Relaxed surfaces of CoTe2 (Pa-3)

Miller indices refer to the conventional cell with roughly a = 6.3 Å. A slab's termination, or an adsorbate's site, needn't be the most stable one. Unless it was free, the lattice is the bulk crystal's, which may come from another functional.

A (100) slab with C added as an adsorbate (1 C, 8 Co and 16 Te atoms, net moment 4.9 μB), relaxed in RPBE with the first 16 atoms held:
25
Lattice="6.4003 0 0 0 6.4003 0 0 0 25.5573" pbc="T T F"
Te 2.306 2.263 5.833
Te 0.894 5.464 5.833
Co 3.122 0.029 6.834
Co 0.078 3.229 6.834
Te 5.566 0.826 7.385
Te 4.035 4.026 7.385
Te 2.354 0.872 9.122
Te 0.847 4.072 9.122
Co 6.398 0.033 9.891
Co 3.203 3.233 9.891
Te 5.555 2.377 10.749
Te 4.045 5.577 10.749
Te 2.355 2.377 12.308
Te 0.845 5.577 12.308
Co 3.198 0.033 13.166
Co 0.002 3.233 13.166
Te 4.06 4.092 13.912
Te 5.561 0.877 14.023
Te 0.881 4.028 15.492
Te 2.452 0.791 15.586
Co 3.2 3.232 16.071
Co 0.036 6.311 16.208
C 4.468 2.958 17.238
Te 4.391 5.135 17.489
Te 6.213 1.942 17.678

A (100) slab (8 Co and 16 Te atoms, net moment 7.4 μB), relaxed in RPBE with the first 16 atoms held:
24
Lattice="6.4003 0 0 0 6.4003 0 0 0 25.5573" pbc="T T F"
Te 2.306 2.263 5.833
Te 0.894 5.464 5.833
Co 3.122 0.029 6.834
Co 0.078 3.229 6.834
Te 5.566 0.826 7.385
Te 4.035 4.026 7.385
Te 2.354 0.872 9.122
Te 0.847 4.072 9.122
Co 6.398 0.033 9.891
Co 3.203 3.233 9.891
Te 5.555 2.377 10.749
Te 4.045 5.577 10.749
Te 2.355 2.377 12.308
Te 0.845 5.577 12.308
Co 3.198 0.033 13.166
Co 0.002 3.233 13.166
Te 5.561 0.868 13.937
Te 4.052 4.066 13.934
Te 2.38 0.812 15.668
Te 0.851 4.01 15.675
Co 6.341 0.014 16.215
Co 3.293 3.215 16.217
Te 5.52 2.248 17.221
Te 4.115 5.448 17.218

A (100) slab with CH3 added as an adsorbate (1 C, 8 Co, 3 H and 16 Te atoms, net moment 6.4 μB), relaxed in RPBE with the first 16 atoms held:
28
Lattice="6.4003 0 0 0 6.4003 0 0 0 25.5573" pbc="T T F"
Te 2.306 2.263 5.833
Te 0.894 5.464 5.833
Co 3.122 0.029 6.834
Co 0.078 3.229 6.834
Te 5.566 0.826 7.385
Te 4.035 4.026 7.385
Te 2.354 0.872 9.122
Te 0.847 4.072 9.122
Co 6.398 0.033 9.891
Co 3.203 3.233 9.891
Te 5.555 2.377 10.749
Te 4.045 5.577 10.749
Te 2.355 2.377 12.308
Te 0.845 5.577 12.308
Co 3.198 0.033 13.166
Co 0.002 3.233 13.166
Te 5.554 0.877 13.91
Te 4.026 4.05 13.993
Te 2.375 0.838 15.627
Te 0.832 4.033 15.625
Co 6.335 0.04 16.175
Co 3.226 3.232 16.369
Te 5.519 2.275 17.164
Te 4.132 5.517 17.196
C 2.583 2.967 18.307
H 2.147 1.966 18.426
H 1.815 3.714 18.548
H 3.397 3.073 19.038
